Relaxed structures: R-3c LaAlO3(0001) on R-3m GaGeTe(0001)

4 cells of LaAlO3(0001) on 7 of GaGeTe(0001), with [11-20] along [41-50]; the film is strained by +0.2% and +0.2% in the plane and +0.0% along its normal. The learned potential PET-MAD placed the film on the substrate, for up to three pairs of terminations. DFT then relaxed up to 6 Å on each side of the interface, with the rest of the substrate held and the rest of the film rigid, and the same atoms of each slab alone.

The interface (36 Al, 28 Ga, 28 Ge, 36 La, 108 O and 28 Te atoms), relaxed in r2SCAN+rVV10:
264
Lattice="-2.0269 10.5322 0 -8.1077 -7.0215 0 0 0 56" pbc="T T F"
Te -6.073 -3.508 6.6
Te -8.1 0.002 6.6
Te -4.046 0.002 6.6
Te -10.127 3.513 6.6
Te -6.073 3.513 6.6
Te -2.019 3.513 6.6
Te -4.046 7.024 6.6
Ga -8.101 -2.338 7.857
Ga -4.047 -2.338 7.857
Ga -6.074 1.173 7.857
Ga -2.021 1.173 7.857
Ga -8.101 4.684 7.857
Ga -4.047 4.684 7.857
Ga -2.021 8.194 7.857
Ge -8.107 -2.341 10.28
Ge -4.053 -2.341 10.28
Ge -6.08 1.17 10.28
Ge -2.026 1.17 10.28
Ge -8.107 4.681 10.28
Ge -4.053 4.681 10.28
Ge -2.026 8.192 10.28
Ge -8.108 -4.681 11.092
Ge -6.081 -1.17 11.092
Ge -2.027 -1.17 11.092
Ge -8.108 2.341 11.092
Ge -4.054 2.341 11.092
Ge -6.081 5.851 11.092
Ge -2.027 5.851 11.092
Ga -8.108 -4.681 13.516
Ga -6.081 -1.17 13.516
Ga -2.027 -1.17 13.516
Ga -8.108 2.341 13.516
Ga -4.054 2.341 13.516
Ga -6.081 5.851 13.516
Ga -2.027 5.851 13.516
Te -6.081 -3.511 14.777
Te -8.108 0 14.777
Te -4.054 0 14.777
Te 0 0 14.777
Te -6.081 3.511 14.777
Te -2.027 3.511 14.777
Te -4.054 7.021 14.777
Te -8.108 -4.681 18.343
Te -6.081 -1.17 18.343
Te -2.027 -1.17 18.343
Te -8.108 2.341 18.343
Te -4.054 2.341 18.343
Te -6.081 5.851 18.343
Te -2.027 5.851 18.343
Ga -6.081 -3.511 19.602
Ga -8.108 0 19.602
Ga -4.054 0 19.602
Ga 0 0 19.602
Ga -6.081 3.511 19.602
Ga -2.027 3.511 19.602
Ga -4.054 7.021 19.602
Ge -6.081 -3.511 22.027
Ge -8.108 0 22.027
Ge -4.054 0 22.027
Ge 0 0 22.027
Ge -6.081 3.511 22.027
Ge -2.027 3.511 22.027
Ge -4.054 7.021 22.027
Ge -8.109 -2.351 22.798
Ge -4.043 -2.346 22.817
Ge -6.077 1.178 22.814
Ge -2.028 1.164 22.835
Ge -4.057 4.675 22.837
Ge -2.022 8.199 22.812
Ge -8.106 4.68 22.851
Ga -8.112 -2.438 25.209
Ga -3.98 -2.413 25.239
Ga -6.06 1.3 25.232
Ga -1.989 8.236 25.231
Ga -2.037 1.21 25.269
Ga -8.121 4.687 25.297
Ga -4.104 4.658 25.272
Te -6.07 -1.147 26.289
Te -2.01 5.852 26.387
Te -2.006 -1.177 26.522
Te -8.131 -4.696 26.579
Te -8.096 2.345 26.567
Te -4.048 2.349 26.592
Te -6.088 5.843 26.583
O -6.552 -4.162 29.312
O -3.708 4.654 29.267
La -3.2 6.874 29.472
La -6.159 -1.917 29.558
O -3.395 -2.832 29.744
O -8.433 -1.116 29.766
O -9.581 1.438 29.846
O -4.482 -0.276 29.859
Al -8.341 0.424 30.74
Al -7.014 -4.761 30.835
Al -3.262 -1.315 30.751
Al -3.994 4.026 30.82
O -0.424 1.782 31.594
O -5.488 3.554 31.63
O -6.866 -0.563 31.692
O -2.596 0.116 31.725
La -5.037 1.024 31.702
O -7.666 1.875 31.701
O -2.905 2.927 31.669
O -7.973 4.679 31.707
O -3.669 5.538 31.743
O -3.837 8.209 31.675
La -1.995 9.784 31.695
O -6.739 -3.248 31.773
La -0.997 4.601 31.781
La -6.062 6.341 31.776
O -4.479 -1.833 31.973
O -1.424 6.957 31.992
Al -1.989 1.615 32.676
Al -7.061 3.364 32.687
Al -6.083 -1.854 32.877
Al -3.043 6.924 32.863
O -7.679 -1.98 33.875
La -2.988 -1.243 33.93
O -1.066 0.424 33.901
La -8.057 0.514 33.931
O -3.548 1.453 33.859
O -6.139 2.17 33.901
O -1.368 3.052 33.857
O -8.617 3.193 33.861
O -6.44 4.801 33.874
O -4.644 6.786 33.858
La -7.093 -4.844 33.961
O -5.265 -3.165 33.986
O -5.462 -0.452 33.956
La -4.052 3.937 33.959
O -2.228 5.614 33.987
O -2.44 8.329 33.952
Al -5.048 1.047 34.99
Al -1.014 4.569 34.997
Al -6.082 6.322 34.996
Al -2.009 9.824 34.989
O -7.682 -6.233 36.094
O -5.531 -4.619 36.092
O -8.004 -3.564 36.091
O -3.628 -2.723 36.094
La -6.057 -1.876 36.092
O -1.477 -1.108 36.092
O -8.695 -0.967 36.094
O -3.95 -0.053 36.091
O -6.544 0.648 36.092
La -2.003 1.635 36.092
O -9.017 1.702 36.091
O -4.641 2.544 36.094
La -7.071 3.391 36.092
O -2.49 4.158 36.092
O -4.963 5.213 36.091
La -3.017 6.901 36.092
Al -7.071 -4.804 37.181
Al -3.017 -1.294 37.181
Al -8.085 0.462 37.181
Al -4.031 3.973 37.181
O -6.462 -3.377 38.27
O -4.557 -1.48 38.271
O -7.151 -0.781 38.266
O -2.409 0.134 38.27
La -5.044 1.049 38.269
O -7.476 1.889 38.27
O -0.503 2.03 38.271
O -3.097 2.73 38.266
O -5.571 3.786 38.271
O -8.164 4.485 38.266
La -0.99 4.56 38.269
O -3.422 5.4 38.27
La -6.058 6.315 38.269
O -1.517 7.297 38.271
O -4.111 7.996 38.266
La -2.004 9.826 38.269
Al -6.058 -1.879 39.358
Al -2.004 1.632 39.358
Al -7.071 3.388 39.358
Al -3.017 6.898 39.358
La -7.071 -4.801 40.447
O -4.963 -2.979 40.446
O -7.558 -2.278 40.447
La -3.017 -1.29 40.447
O -5.655 -0.382 40.449
La -8.084 0.465 40.447
O -0.909 0.532 40.446
O -3.504 1.233 40.447
O -5.977 2.288 40.446
O -8.571 2.988 40.447
O -1.601 3.129 40.449
La -4.03 3.976 40.447
O -6.668 4.884 40.449
O -1.923 5.798 40.446
O -4.517 6.499 40.447
O -2.615 8.395 40.449
Al -5.044 1.047 41.536
Al -0.99 4.558 41.536
Al -6.058 6.313 41.536
Al -2.004 9.824 41.536
O -7.476 -6.303 42.625
O -5.571 -4.406 42.626
O -8.164 -3.706 42.621
O -3.422 -2.792 42.625
La -6.058 -1.876 42.624
O -8.489 -1.036 42.625
O -1.517 -0.895 42.626
O -4.111 -0.196 42.621
O -6.584 0.86 42.626
O -9.178 1.56 42.621
La -2.004 1.634 42.624
O -4.435 2.474 42.625
La -7.071 3.39 42.624
O -2.53 4.371 42.626
O -5.124 5.07 42.621
La -3.017 6.901 42.624
Al -7.05 -4.814 43.711
Al -3.013 -1.293 43.721
Al -8.08 0.462 43.721
Al -4.01 3.963 43.711
O -2.808 2.917 44.727
La -0.97 4.604 44.738
O -7.875 4.673 44.727
La -6.038 6.359 44.738
O -6.692 -3.303 44.843
O -4.515 -1.694 44.843
O -6.992 -0.667 44.802
O -2.598 0.205 44.754
La -5.075 0.996 44.781
O -0.388 1.745 44.832
O -7.665 1.96 44.754
O -5.455 3.501 44.832
O -3.651 5.474 44.843
O -1.475 7.083 44.843
O -3.952 8.11 44.802
La -2.034 9.773 44.781
Al -1.979 1.608 45.831
Al -7.046 3.363 45.831
Al -6.071 -1.858 46.029
Al -3.03 6.918 46.029
O -3.58 1.587 46.745
O -8.647 3.342 46.745
La -7.07 -4.842 46.905
La -4.03 3.935 46.905
O -5.16 -3.174 47.023
La -3.029 -1.256 47.001
O -5.459 -0.363 46.995
O -1.185 0.328 47.009
La -8.097 0.499 47.001
O -6.253 2.083 47.009
O -1.339 2.989 46.95
O -6.406 4.745 46.95
O -2.12 5.602 47.023
O -2.418 8.414 46.995
O -7.638 -2.031 47.085
O -4.597 6.746 47.085
Al -1.03 4.515 47.876
Al -6.097 6.27 47.876
Al -4.785 1.06 47.972
Al -9.853 2.815 47.972
O -3.542 0.032 48.85
O -8.609 1.788 48.85
O -7.774 -6.214 48.99
O -4.734 2.563 48.99
La -1.848 1.682 49.145
La -6.915 3.437 49.145
O -1.364 3.871 49.411
O -6.431 5.626 49.411

The strained slab of R-3c LaAlO3(0001) alone (36 Al, 36 La and 108 O atoms), relaxed in r2SCAN+rVV10:
180
Lattice="-2.0269 10.5322 0 -8.1077 -7.0215 0 0 0 33.6" pbc="T T F"
O -6.624 -4.114 6.75
O -3.584 4.662 6.75
La -6.204 -1.919 6.944
La -3.163 6.858 6.944
O -3.359 -2.837 7.175
O -8.426 -1.082 7.176
O -4.51 -0.306 7.3
O -9.577 1.449 7.3
Al -3.269 -1.324 8.186
Al -8.337 0.431 8.186
Al -7.022 -4.752 8.273
Al -3.981 4.025 8.273
O -6.869 -0.569 9.123
La -5.037 1.014 9.14
O -0.422 1.791 9.053
O -2.906 2.928 9.135
O -5.49 3.546 9.053
O -7.973 4.684 9.135
O -3.829 8.208 9.123
La -1.997 9.791 9.14
O -6.731 -3.238 9.206
O -2.601 0.116 9.157
O -7.668 1.872 9.157
La -0.994 4.591 9.221
O -3.691 5.539 9.206
La -6.061 6.346 9.221
O -4.47 -1.838 9.422
O -1.429 6.939 9.422
Al -1.991 1.612 10.124
Al -7.058 3.367 10.124
Al -6.083 -1.854 10.311
Al -3.043 6.923 10.311
O -7.681 -1.981 11.312
O -1.068 0.42 11.344
O -3.547 1.448 11.305
O -6.136 2.175 11.344
O -1.367 3.051 11.306
O -8.614 3.203 11.305
O -6.434 4.807 11.306
O -4.64 6.796 11.312
La -7.092 -4.842 11.404
O -5.267 -3.163 11.431
La -2.989 -1.243 11.372
O -5.467 -0.449 11.392
La -8.057 0.513 11.372
La -4.052 3.935 11.404
O -2.227 5.614 11.431
O -2.427 8.328 11.392
Al -5.048 1.047 12.431
Al -1.014 4.568 12.439
Al -6.081 6.324 12.439
Al -2.007 9.824 12.431
O -7.681 -6.234 13.535
O -5.53 -4.619 13.534
O -8.003 -3.565 13.533
O -3.628 -2.723 13.535
La -6.057 -1.876 13.534
O -1.476 -1.109 13.534
O -8.695 -0.968 13.535
O -3.949 -0.054 13.533
O -6.544 0.647 13.534
La -2.003 1.635 13.534
O -9.017 1.702 13.533
O -4.641 2.543 13.535
La -7.07 3.39 13.534
O -2.49 4.158 13.534
O -4.963 5.212 13.533
La -3.016 6.901 13.534
Al -7.071 -4.805 14.623
Al -3.017 -1.294 14.623
Al -8.084 0.461 14.623
Al -4.03 3.972 14.623
O -6.462 -3.378 15.711
O -4.557 -1.481 15.713
O -7.15 -0.782 15.708
O -2.408 0.133 15.711
La -5.044 1.048 15.711
O -7.475 1.888 15.711
O -0.503 2.03 15.713
O -3.097 2.729 15.708
O -5.57 3.785 15.713
O -8.164 4.485 15.708
La -0.99 4.559 15.711
O -3.421 5.399 15.711
La -6.057 6.315 15.711
O -1.516 7.296 15.713
O -4.11 7.995 15.708
La -2.003 9.825 15.711
Al -6.057 -1.879 16.8
Al -2.003 1.631 16.8
Al -7.071 3.387 16.8
Al -3.017 6.898 16.8
La -7.07 -4.802 17.889
O -4.963 -2.98 17.888
O -7.557 -2.279 17.889
La -3.016 -1.291 17.889
O -5.654 -0.383 17.89
La -8.084 0.464 17.889
O -0.909 0.531 17.888
O -3.503 1.232 17.889
O -5.976 2.287 17.888
O -8.571 2.987 17.889
O -1.601 3.128 17.89
La -4.03 3.975 17.889
O -6.668 4.883 17.89
O -1.923 5.797 17.888
O -4.517 6.498 17.889
O -2.614 8.394 17.89
Al -5.044 1.046 18.977
Al -0.99 4.557 18.977
Al -6.057 6.312 18.977
Al -2.003 9.823 18.977
O -7.475 -6.304 20.066
O -5.57 -4.407 20.068
O -8.164 -3.707 20.063
O -3.421 -2.793 20.066
La -6.057 -1.877 20.066
O -8.489 -1.037 20.066
O -1.516 -0.896 20.068
O -4.11 -0.196 20.063
O -6.583 0.859 20.068
O -9.177 1.559 20.063
La -2.003 1.634 20.066
O -4.435 2.473 20.066
La -7.071 3.389 20.066
O -2.53 4.37 20.068
O -5.123 5.07 20.063
La -3.017 6.9 20.066
Al -7.05 -4.815 21.152
Al -3.012 -1.294 21.163
Al -8.08 0.462 21.163
Al -4.009 3.962 21.152
O -6.992 -0.668 22.244
O -2.597 0.204 22.196
La -5.074 0.995 22.223
O -7.665 1.959 22.196
O -2.807 2.917 22.168
La -0.97 4.603 22.179
O -7.875 4.672 22.168
La -6.037 6.359 22.179
O -3.951 8.109 22.244
La -2.034 9.772 22.223
O -6.691 -3.304 22.285
O -4.515 -1.695 22.284
O -0.388 1.745 22.273
O -5.455 3.5 22.273
O -3.651 5.473 22.285
O -1.475 7.082 22.284
Al -1.979 1.607 23.273
Al -7.046 3.362 23.273
Al -6.07 -1.859 23.47
Al -3.03 6.918 23.47
O -3.579 1.586 24.186
O -8.647 3.341 24.186
La -7.07 -4.843 24.347
La -4.029 3.934 24.347
La -3.029 -1.257 24.442
O -5.458 -0.364 24.436
La -8.096 0.498 24.442
O -1.338 2.988 24.392
O -6.406 4.744 24.392
O -2.418 8.413 24.436
O -5.16 -3.175 24.464
O -7.637 -2.032 24.526
O -1.185 0.327 24.451
O -6.252 2.082 24.451
O -2.12 5.602 24.464
O -4.597 6.745 24.526
Al -1.029 4.514 25.317
Al -6.096 6.27 25.317
Al -4.785 1.059 25.414
Al -9.852 2.814 25.414
O -3.541 0.032 26.292
O -8.609 1.787 26.292
O -7.774 -6.214 26.431
O -4.734 2.562 26.431
La -1.848 1.681 26.587
La -6.915 3.436 26.587
O -1.363 3.87 26.853
O -6.431 5.625 26.853
